Relaxed point defects in C5Ta2Si2 (P-3m1)

Each is one defect in a periodic cell, named by the atoms that it adds and removes. Nearby atoms may have rearranged, and its site needn't be the most stable one. Unless it was free, the lattice is the bulk crystal's, which may come from another functional.

Cu in place of one Ta atom (C45CuSi18Ta17), relaxed in r2SCAN:
81
Lattice="-9.4051 0 0 4.7026 -8.1451 0 14.1077 -8.1451 11.5637" pbc="T T T"
C -1.575 -8.137 0.005
C 1.58 -8.138 0.005
C -4.699 -2.725 0.005
Ta 0.005 -9.047 1.313
Ta 3.161 -9.027 1.334
Ta 6.252 -9.028 1.334
Ta -1.594 -6.326 1.335
Ta 1.601 -6.324 1.334
Ta -3.14 -3.648 1.335
Ta 0.002 -3.619 1.287
Ta 3.145 -3.647 1.335
Cu 4.707 -6.332 1.49
C -3.112 -7.249 2.508
C 0.003 -7.245 2.471
C 3.121 -7.249 2.507
C -4.699 -4.5 2.508
C -1.561 -4.521 2.474
C 1.568 -4.522 2.474
C -6.262 -1.806 2.471
C -3.138 -1.805 2.471
C 0.003 -1.811 2.474
Si 1.577 -9.957 4.288
Si 4.705 -9.953 4.294
Si 7.834 -9.958 4.288
Si 0.003 -7.231 4.288
Si 3.152 -7.23 4.316
Si 6.259 -7.231 4.316
Si -1.565 -4.524 4.294
Si 1.571 -4.524 4.294
Si 4.705 -4.539 4.316
C 3.138 -10.859 4.99
C 6.272 -10.859 4.99
C 9.408 -10.854 4.988
C 1.567 -8.146 4.987
C 4.705 -8.143 5.011
C 7.844 -8.146 4.988
C 0.003 -5.428 4.99
C 3.138 -5.429 5.011
C 6.272 -5.429 5.011
C 3.138 -10.858 6.568
C 6.274 -10.858 6.568
C 9.408 -10.861 6.562
C 1.573 -8.142 6.562
C 4.706 -8.145 6.582
C 7.838 -8.142 6.562
C 0.003 -5.429 6.568
C 3.137 -5.427 6.582
C 6.275 -5.427 6.582
Si 4.706 -11.763 7.246
Si 7.84 -11.763 7.267
Si 10.976 -11.763 7.267
Si 3.138 -9.049 7.267
Si 6.274 -9.049 7.267
Si 9.408 -9.048 7.262
Si 1.57 -6.333 7.267
Si 4.706 -6.333 7.282
Si 7.842 -6.333 7.267
C 9.408 -14.479 9.097
C 12.54 -14.484 9.085
C 15.681 -14.484 9.085
C 7.847 -11.763 9.085
C 10.969 -11.763 9.085
C 14.111 -11.764 9.069
C 6.277 -9.043 9.085
C 9.409 -9.048 9.082
C 12.54 -9.043 9.085
Ta 6.27 -12.667 10.196
Ta 12.545 -12.667 10.196
Ta 4.705 -9.957 10.196
Ta 7.837 -9.955 10.225
Ta 10.979 -9.955 10.225
Ta 9.408 -7.235 10.225
Ta 9.408 -12.679 10.258
Ta 3.148 -7.233 10.258
Ta 6.263 -7.233 10.258
C 10.996 -13.562 11.554
C 14.111 -13.566 11.551
C 17.225 -13.562 11.553
C 6.267 -10.862 11.551
C 12.55 -10.862 11.551
C 14.11 -8.167 11.553

Cu in place of one Si atom (C45CuSi17Ta18), relaxed in r2SCAN:
81
Lattice="-9.4051 0 0 4.7026 -8.1451 0 14.1077 -8.1451 11.5637" pbc="T T T"
C -4.703 -2.716 -0.001
C -1.567 -2.716 -0.001
C -3.135 0.001 -0.001
Ta -0.003 -9.049 1.347
Ta 3.138 -9.049 1.347
Ta 6.27 -9.038 1.342
Ta -1.578 -6.341 1.342
Ta 1.568 -6.337 1.342
Ta 4.713 -6.341 1.342
Ta -3.135 -3.623 1.347
Ta -0.002 -3.619 1.342
Ta 3.137 -3.619 1.342
C -3.135 -7.24 2.392
C 0.002 -7.245 2.479
C 3.133 -7.245 2.479
C -4.699 -4.521 2.479
C -1.571 -4.521 2.479
C 1.568 -4.525 2.474
C -6.265 -1.809 2.479
C -3.135 -1.81 2.478
C -0.005 -1.809 2.479
Si 1.568 -9.955 4.303
Si 4.719 -9.97 4.3
Si 7.821 -9.97 4.3
Si 0.004 -7.218 4.3
Si 3.131 -7.218 4.3
Cu 6.27 -7.24 4.274
Si -1.546 -4.532 4.3
Si 1.568 -4.525 4.298
Si 4.681 -4.532 4.3
C 3.13 -10.857 4.994
C 6.27 -10.867 4.979
C 9.411 -10.857 4.994
C 1.568 -8.151 4.994
C 0.006 -5.427 4.979
C 3.129 -5.427 4.979
C 4.597 -8.206 5.072
C 7.943 -8.206 5.072
C 6.27 -5.309 5.072
C 4.714 -8.139 6.549
C 7.827 -8.139 6.549
C 6.27 -5.443 6.549
C 3.141 -10.863 6.569
C 6.27 -10.87 6.577
C 9.399 -10.863 6.569
C 1.568 -8.138 6.569
C 0.008 -5.425 6.577
C 3.127 -5.425 6.577
Si 4.708 -11.769 7.258
Si 7.832 -11.769 7.258
Si 10.973 -11.73 7.276
Si 3.104 -9.068 7.276
Si 6.27 -9.083 7.261
Si 9.436 -9.068 7.276
Si 1.568 -6.328 7.258
Si 4.674 -6.319 7.261
Si 7.866 -6.319 7.261
C 9.402 -14.478 9.078
C 12.544 -14.478 9.078
C 15.675 -14.483 9.082
C 7.84 -11.764 9.082
C 10.973 -11.765 9.084
C 14.106 -11.764 9.082
C 6.27 -9.054 9.078
C 9.406 -9.05 9.084
C 12.54 -9.05 9.084
Ta 6.27 -12.67 10.211
Ta 9.404 -12.671 10.231
Ta 12.542 -12.671 10.231
Ta 4.704 -9.956 10.231
Ta 7.836 -9.956 10.231
Ta 10.973 -9.955 10.231
Ta 3.135 -7.238 10.231
Ta 6.27 -7.24 10.204
Ta 9.405 -7.238 10.231
C 10.973 -13.571 11.548
C 4.699 -8.147 11.548
C 7.841 -8.147 11.548
C 14.115 -13.571 11.56
C 17.236 -13.571 11.56
C 15.675 -10.868 11.56

Cu in place of one C atom (C44CuSi18Ta18), relaxed in r2SCAN:
81
Lattice="-9.4051 0 0 4.7026 -8.1451 0 14.1077 -8.1451 11.5637" pbc="T T T"
C 3.143 -5.431 0.024
Ta -1.533 -6.231 1.172
Ta 1.498 -0.981 1.172
Ta 3.124 -9.042 1.318
Ta 4.594 -6.269 1.26
Ta -3.145 -3.609 1.318
Ta -4.704 -0.901 1.258
Ta 1.535 -6.335 1.366
Ta -0.016 -3.608 1.355
Ta 3.122 -3.587 1.366
C -0.023 -7.205 2.503
C 3.152 -7.212 2.478
C -4.715 -4.549 2.478
C -1.586 -4.542 2.465
C 1.546 -4.509 2.488
C -6.309 -1.802 2.503
C -3.154 -1.796 2.47
C 0.008 -1.781 2.465
Cu -1.836 -7.986 2.947
Si 1.566 -9.951 4.291
Si 4.693 -9.954 4.293
Si 3.119 -7.223 4.302
Si -1.57 -4.512 4.293
Si 1.558 -4.516 4.308
Si 4.683 -4.514 4.302
Si 7.836 -10.025 4.356
Si 0.062 -7.198 4.356
Si 6.185 -7.188 4.407
C 3.13 -10.854 4.97
C 6.253 -10.858 4.997
C 9.411 -10.865 4.989
C 7.873 -8.162 5.028
C 1.578 -8.143 4.989
C 4.67 -8.143 4.989
C -0.007 -5.411 4.998
C 3.124 -5.42 4.989
C 6.255 -5.397 4.99
C 6.253 -10.852 6.586
C 9.392 -10.852 6.583
C 3.122 -10.849 6.573
C 1.557 -8.133 6.583
C 4.681 -8.133 6.585
C 7.822 -8.132 6.603
C -0.013 -5.414 6.586
C 3.119 -5.417 6.58
C 6.252 -5.413 6.586
Si 4.685 -11.752 7.264
Si 7.824 -11.755 7.268
Si 10.962 -11.749 7.255
Si 3.118 -9.044 7.255
Si 6.246 -9.046 7.263
Si 9.403 -9.045 7.259
Si 1.555 -6.323 7.268
Si 4.681 -6.319 7.266
Si 7.825 -6.312 7.263
C 9.382 -14.463 9.084
C 12.532 -14.462 9.077
C 15.669 -14.458 9.088
C 7.818 -11.766 9.088
C 10.955 -11.754 9.079
C 14.109 -11.763 9.085
C 6.253 -9.047 9.077
C 9.39 -9.037 9.077
C 12.525 -9.034 9.079
Ta 9.396 -12.652 10.22
Ta 12.533 -12.647 10.19
Ta 4.682 -9.954 10.19
Ta 10.971 -9.951 10.205
Ta 7.833 -9.949 10.186
Ta 3.118 -7.236 10.22
Ta 6.252 -7.226 10.186
Ta 9.401 -7.234 10.187
Ta 15.673 -12.665 10.284
C 7.822 -8.133 11.521
C 9.395 -16.278 11.552
C 15.661 -16.281 11.558
C 10.96 -13.568 11.552
C 14.088 -13.565 11.56
C 9.393 -10.847 11.558
C 12.515 -10.842 11.55
C 15.66 -10.843 11.56
